Relaxed crystal structures

Li2NbO3 (Immm), relaxed in r2SCAN:
{"group": "Immm", "cell": {"a": 2.883, "b": 4.006, "c": 9.5}, "sites": [["Li", "4i", 0, 0, 0.3106], ["Nb", "2a", 0, 0, 0], ["O", "2d", 0.5, 0, 0.5], ["O", "4j", 0.5, 0, 0.1604]]}

MnNb12O11 (I4/mmm), relaxed in r2SCAN:
{"group": "I4/mmm", "cell": {"a": 8.572, "c": 8.465}, "sites": [["Mn", "2a", 0, 0, 0], ["Nb", "8i", 0.2604, 0, 0], ["Nb", "8j", 0.2507, 0.5, 0], ["Nb", "8f", 0.25, 0.25, 0.25], ["O", "2b", 0, 0, 0.5], ["O", "4c", 0, 0.5, 0], ["O", "16n", 0, 0.2593, 0.2557]]}

Nb12VO12 (Im-3m), relaxed in r2SCAN:
{"group": "Im-3m", "cell": {"a": 8.475}, "sites": [["V", "2a", 0, 0, 0], ["Nb", "24h", 0, 0.2518, 0.2518], ["O", "12e", 0.256, 0, 0], ["O", "12d", 0.25, 0, 0.5]]}

CrNb12O12 (Im-3m), relaxed in r2SCAN:
{"group": "Im-3m", "cell": {"a": 8.496}, "sites": [["Cr", "2a", 0, 0, 0], ["Nb", "24h", 0, 0.2523, 0.2523], ["O", "12e", 0.2634, 0, 0], ["O", "12d", 0.25, 0, 0.5]]}

NbV2O3 (P4/mmm), relaxed in r2SCAN:
{"group": "P4/mmm", "cell": {"a": 4.058, "c": 4.012}, "sites": [["Nb", "1c", 0.5, 0.5, 0], ["V", "2e", 0, 0.5, 0.5], ["O", "2f", 0, 0.5, 0], ["O", "1b", 0, 0, 0.5]]}

Mn2Nb20O17 (I4/mmm), relaxed in r2SCAN:
{"group": "I4/mmm", "cell": {"a": 4.207, "c": 58.007}, "sites": [["Nb", "4c", 0, 0.5, 0], ["O", "2a", 0, 0, 0], ["Nb", "4e", 0, 0, 0.4636], ["O", "8g", 0, 0.5, 0.0364], ["Nb", "8g", 0, 0.5, 0.0728], ["O", "4e", 0, 0, 0.0727], ["Nb", "4e", 0, 0, 0.391], ["O", "8g", 0, 0.5, 0.1092], ["Nb", "8g", 0, 0.5, 0.1457], ["O", "4e", 0, 0, 0.1454], ["Nb", "4e", 0, 0, 0.3181], ["O", "8g", 0, 0.5, 0.1817], ["Nb", "8g", 0, 0.5, 0.2183], ["Mn", "4e", 0, 0, 0.2493]]}

Cr2Nb11O8 (I4/mmm), relaxed in r2SCAN:
{"group": "I4/mmm", "cell": {"a": 4.238, "c": 31.523}, "sites": [["Nb", "2b", 0, 0, 0.5], ["O", "4c", 0, 0.5, 0], ["Nb", "8g", 0, 0.5, 0.0671], ["O", "4e", 0, 0, 0.0669], ["Nb", "4e", 0, 0, 0.3659], ["O", "8g", 0, 0.5, 0.133], ["Nb", "8g", 0, 0.5, 0.2007], ["Cr", "4e", 0, 0, 0.2505]]}

Cr2Nb11O8 (I4/mmm), relaxed in PBEsol:
{"group": "I4/mmm", "cell": {"a": 4.204, "c": 31.378}, "sites": [["Nb", "2b", 0, 0, 0.5], ["O", "4c", 0, 0.5, 0], ["Nb", "8g", 0, 0.5, 0.0671], ["O", "4e", 0, 0, 0.0666], ["Nb", "4e", 0, 0, 0.3657], ["O", "8g", 0, 0.5, 0.1329], ["Nb", "8g", 0, 0.5, 0.2006], ["Cr", "4e", 0, 0, 0.2506]]}

CrNb12O8 (P4/mmm), relaxed in r2SCAN:
{"group": "P4/mmm", "cell": {"a": 4.273, "c": 15.9}, "sites": [["Cr", "1a", 0, 0, 0], ["Nb", "1c", 0.5, 0.5, 0], ["Nb", "4i", 0, 0.5, 0.1038], ["Nb", "2h", 0.5, 0.5, 0.2337], ["O", "4i", 0, 0.5, 0.2374], ["Nb", "4i", 0, 0.5, 0.3675], ["O", "2g", 0, 0, 0.3674], ["Nb", "1d", 0.5, 0.5, 0.5], ["O", "2e", 0, 0.5, 0.5]]}

MnNb15O11 (P4/mmm), relaxed in r2SCAN:
{"group": "P4/mmm", "cell": {"a": 4.231, "c": 20.49}, "sites": [["Mn", "1a", 0, 0, 0], ["Nb", "1c", 0.5, 0.5, 0], ["Nb", "4i", 0, 0.5, 0.0889], ["Nb", "2h", 0.5, 0.5, 0.1907], ["O", "4i", 0, 0.5, 0.1924], ["Nb", "4i", 0, 0.5, 0.294], ["O", "2g", 0, 0, 0.2941], ["Nb", "2h", 0.5, 0.5, 0.3972], ["O", "4i", 0, 0.5, 0.3972], ["Nb", "2e", 0, 0.5, 0.5], ["O", "1b", 0, 0, 0.5]]}

CrNb21O17 (P4/mmm), relaxed in r2SCAN:
{"group": "P4/mmm", "cell": {"a": 4.243, "c": 28.598}, "sites": [["Cr", "1a", 0, 0, 0], ["Nb", "1c", 0.5, 0.5, 0], ["Nb", "4i", 0, 0.5, 0.0583], ["Nb", "2h", 0.5, 0.5, 0.131], ["O", "4i", 0, 0.5, 0.1328], ["Nb", "4i", 0, 0.5, 0.2054], ["O", "2g", 0, 0, 0.2052], ["Nb", "2h", 0.5, 0.5, 0.2794], ["O", "4i", 0, 0.5, 0.2793], ["Nb", "4i", 0, 0.5, 0.3528], ["O", "2g", 0, 0, 0.3528], ["Nb", "2h", 0.5, 0.5, 0.4264], ["O", "4i", 0, 0.5, 0.4264], ["Nb", "2e", 0, 0.5, 0.5], ["O", "1b", 0, 0, 0.5]]}

MnNb15O11 (P4/mmm), relaxed in PBEsol:
{"group": "P4/mmm", "cell": {"a": 4.223, "c": 19.961}, "sites": [["Mn", "1a", 0, 0, 0], ["Nb", "1c", 0.5, 0.5, 0], ["Nb", "4i", 0, 0.5, 0.0813], ["Nb", "2h", 0.5, 0.5, 0.1834], ["O", "4i", 0, 0.5, 0.1871], ["Nb", "4i", 0, 0.5, 0.2902], ["O", "2g", 0, 0, 0.2904], ["Nb", "2h", 0.5, 0.5, 0.3955], ["O", "4i", 0, 0.5, 0.3954], ["Nb", "2e", 0, 0.5, 0.5], ["O", "1b", 0, 0, 0.5]]}

FeNb15O11 (P4/mmm), relaxed in r2SCAN:
{"group": "P4/mmm", "cell": {"a": 4.244, "c": 20.208}, "sites": [["Fe", "1a", 0, 0, 0], ["Nb", "1c", 0.5, 0.5, 0], ["Nb", "4i", 0, 0.5, 0.0839], ["Nb", "2h", 0.5, 0.5, 0.1853], ["O", "4i", 0, 0.5, 0.1888], ["Nb", "4i", 0, 0.5, 0.2914], ["O", "2g", 0, 0, 0.2915], ["Nb", "2h", 0.5, 0.5, 0.3961], ["O", "4i", 0, 0.5, 0.396], ["Nb", "2e", 0, 0.5, 0.5], ["O", "1b", 0, 0, 0.5]]}

CrNb12O10 (P4/mmm), relaxed in r2SCAN:
{"group": "P4/mmm", "cell": {"a": 4.239, "c": 16.561}, "sites": [["Nb", "1a", 0, 0, 0], ["Cr", "1c", 0.5, 0.5, 0], ["Nb", "4i", 0, 0.5, 0.117], ["O", "2g", 0, 0, 0.132], ["Nb", "2h", 0.5, 0.5, 0.2475], ["O", "4i", 0, 0.5, 0.2471], ["Nb", "4i", 0, 0.5, 0.3723], ["O", "2g", 0, 0, 0.373], ["Nb", "1d", 0.5, 0.5, 0.5], ["O", "2e", 0, 0.5, 0.5]]}

CrNb6O4 (P4/mmm), relaxed in PBEsol:
{"group": "P4/mmm", "cell": {"a": 4.218, "c": 8.048}, "sites": [["Nb", "1a", 0, 0, 0], ["Cr", "1c", 0.5, 0.5, 0], ["Nb", "4i", 0, 0.5, 0.2379], ["O", "2g", 0, 0, 0.2668], ["Nb", "1d", 0.5, 0.5, 0.5], ["O", "2e", 0, 0.5, 0.5]]}

CrNb9O6 (P4mm), relaxed in r2SCAN:
{"group": "P4mm", "cell": {"a": 4.228, "c": 12.4}, "sites": [["Nb", "1a", 0, 0, 0], ["Cr", "1b", 0.5, 0.5, 0.01], ["Nb", "2c", 0.5, 0, 0.1643], ["O", "1a", 0, 0, 0.1808], ["Nb", "1b", 0.5, 0.5, 0.3378], ["O", "2c", 0.5, 0, 0.3378], ["Nb", "2c", 0.5, 0, 0.506], ["O", "1a", 0, 0, 0.5069], ["Nb", "1b", 0.5, 0.5, 0.6758], ["O", "2c", 0.5, 0, 0.6754], ["Nb", "2c", 0.5, 0, 0.8449]]}

CrNb9O7 (P4/mmm), relaxed in r2SCANh:
{"group": "P4/mmm", "cell": {"a": 4.271, "c": 12.019}, "sites": [["Cr", "1a", 0, 0, 0], ["Nb", "1c", 0.5, 0.5, 0], ["Nb", "4i", 0, 0.5, 0.1493], ["O", "2g", 0, 0, 0.166], ["Nb", "2h", 0.5, 0.5, 0.3256], ["O", "4i", 0, 0.5, 0.3275], ["Nb", "2e", 0, 0.5, 0.5], ["O", "1b", 0, 0, 0.5]]}

CrNb6O4 (I4mm), relaxed in r2SCAN:
{"group": "I4mm", "cell": {"a": 4.312, "c": 15.646}, "sites": [["Cr", "2a", 0, 0, 0], ["Nb", "2a", 0, 0, 0.5146], ["Nb", "4b", 0, 0.5, 0.1205], ["O", "2a", 0, 0, 0.1308], ["Nb", "2a", 0, 0, 0.7551], ["O", "4b", 0, 0.5, 0.2556], ["Nb", "4b", 0, 0.5, 0.3908], ["O", "2a", 0, 0, 0.3758]]}

CrNb12O9 (I4mm), relaxed in r2SCANh:
{"group": "I4mm", "cell": {"a": 4.232, "c": 32.796}, "sites": [["Cr", "2a", 0, 0, -0.0013], ["Nb", "2a", 0, 0, 0.5005], ["Nb", "4b", 0, 0.5, 0.0564], ["O", "2a", 0, 0, 0.0618], ["Nb", "2a", 0, 0, 0.6224], ["O", "4b", 0, 0.5, 0.1221], ["Nb", "4b", 0, 0.5, 0.1852], ["O", "2a", 0, 0, 0.1855], ["Nb", "2a", 0, 0, 0.7494], ["O", "4b", 0, 0.5, 0.2495], ["Nb", "4b", 0, 0.5, 0.3138], ["O", "2a", 0, 0, 0.313], ["Nb", "2a", 0, 0, 0.8765], ["O", "4b", 0, 0.5, 0.377], ["Nb", "4b", 0, 0.5, 0.4415]]}

CrNb12O10 (I4mm), relaxed in r2SCAN:
{"group": "I4mm", "cell": {"a": 4.259, "c": 32.526}, "sites": [["Cr", "2a", 0, 0, -0.0014], ["Nb", "2a", 0, 0, 0.5058], ["Nb", "4b", 0, 0.5, 0.0568], ["O", "2a", 0, 0, 0.0625], ["Nb", "2a", 0, 0, 0.623], ["O", "4b", 0, 0.5, 0.1235], ["Nb", "4b", 0, 0.5, 0.1871], ["O", "2a", 0, 0, 0.1875], ["Nb", "2a", 0, 0, 0.752], ["O", "4b", 0, 0.5, 0.252], ["Nb", "4b", 0, 0.5, 0.317], ["O", "2a", 0, 0, 0.3163], ["Nb", "2a", 0, 0, 0.8803], ["O", "4b", 0, 0.5, 0.3805], ["Nb", "4b", 0, 0.5, 0.4473], ["O", "2a", 0, 0, 0.4388]]}
